Relaxed structures from a DFT study of gaseous PH(SiH3); name: hydrido(silyl)phosphorus

They can include metastable forms and fragments. An ion may have rearranged or come apart. Learned potentials proposed many of the starting structures.

The neutral form of PH(SiH3) (4 H, 1 P and 1 Si atoms, doublet), relaxed in ωB97X-D3(BJ):
6
pbc="F F F"
P 0.1 -0.399 -1.706
H -1.067 -1.165 -1.442
Si 0.22 0.275 0.426
H 0.372 -0.894 1.327
H 1.389 1.171 0.592
H -1.013 1.012 0.802

The cation of PH(SiH3) (4 H, 1 P and 1 Si atoms, charge +1, singlet), relaxed in ωB97X-D3(BJ):
6
pbc="F F F"
P 0.452 -0.657 -1.034
H -0.84 -1.201 -1.207
Si -0.114 0.761 0.479
H 1.026 -1.59 -0.144
H 0.811 1.119 1.565
H -1.336 1.568 0.341

The anion of PH(SiH3) (4 H, 1 P and 1 Si atoms, charge -1, singlet), relaxed in ωB97X-D3(BJ):
6
pbc="F F F"
P 0.129 -0.402 -1.731
H -1.06 -1.166 -1.521
Si 0.19 0.229 0.346
H 0.357 -0.823 1.42
H 1.36 1.146 0.584
H -0.976 1.016 0.902
